Relaxed surfaces of MgAl2Si2 (P-3m1)

Miller indices refer to the conventional cell with roughly a = 4.1 Å, c = 6.7 Å. A slab's termination, or an adsorbate's site, needn't be the most stable one. Unless it was free, the lattice is the bulk crystal's, which may come from another functional.

A (10-11) slab with NH3 added as an adsorbate (Al12H3Mg6NSi12), relaxed in r2SCAN with the first 16 atoms held:
34
Lattice="2.0324 7.5413 0 -8.1297 0 0 0 0 22.4171" pbc="T T F"
Al -6.097 1.597 6.189
Al -2.032 1.597 6.189
Si -4.065 0.308 6.491
Si 0 0.308 6.491
Si -6.097 3.89 6.94
Si -2.032 3.89 6.94
Mg -4.065 5.82 7.014
Mg 0 5.82 7.014
Al -4.065 2.694 7.796
Al 0 2.694 7.796
Al -4.065 0.01 8.989
Al 0 0.01 8.989
Si -4.065 6.274 9.681
Si 0 6.274 9.681
Mg -6.097 4.255 9.959
Mg -2.032 4.255 9.959
Si -4.062 2.24 10.226
Si -0.003 2.233 10.225
Al -6.094 0.969 10.918
Al -2.037 0.962 10.915
Al -4.082 5.819 12.128
Al 0.014 5.813 12.125
Mg -4.063 2.692 12.872
Mg -0.004 2.688 12.872
Si -6.098 4.588 12.923
Si -2.034 4.639 13
Si -6.121 0.663 13.406
Si -2.013 0.669 13.406
Al -2.035 6.956 13.695
Al -6.099 6.871 13.841
N -6.107 6.6 15.852
H -5.29 6.057 16.12
H 1.195 6.071 16.112
H -6.103 7.477 16.366

A (10-11) slab with NH3 added as an adsorbate (Al12H3Mg6NSi12), relaxed in r2SCAN with the first 16 atoms held:
34
Lattice="2.0324 7.5413 0 -8.1297 0 0 0 0 22.4171" pbc="T T F"
Al -6.097 1.597 6.189
Al -2.032 1.597 6.189
Si -4.065 0.308 6.491
Si 0 0.308 6.491
Si -6.097 3.89 6.94
Si -2.032 3.89 6.94
Mg -4.065 5.82 7.014
Mg 0 5.82 7.014
Al -4.065 2.694 7.796
Al 0 2.694 7.796
Al -4.065 0.01 8.989
Al 0 0.01 8.989
Si -4.065 6.274 9.681
Si 0 6.274 9.681
Mg -6.097 4.255 9.959
Mg -2.032 4.255 9.959
Si -4.063 2.233 10.229
Si -0.001 2.243 10.27
Al -6.098 0.966 10.919
Al -2.031 0.959 10.93
Al -4.052 5.826 12.1
Al -0.006 5.776 12.117
Mg -4.076 2.66 12.888
Si -6.061 4.629 12.938
Si -2.063 4.579 12.925
Mg 0.019 2.68 13.076
Si -6.059 0.642 13.42
Si -2.061 0.603 13.423
Al -2.039 6.842 13.729
Al -6.083 6.917 13.683
N 0.012 2.981 15.215
H 0.07 3.975 15.412
H -0.839 2.626 15.638
H -7.326 2.525 15.658
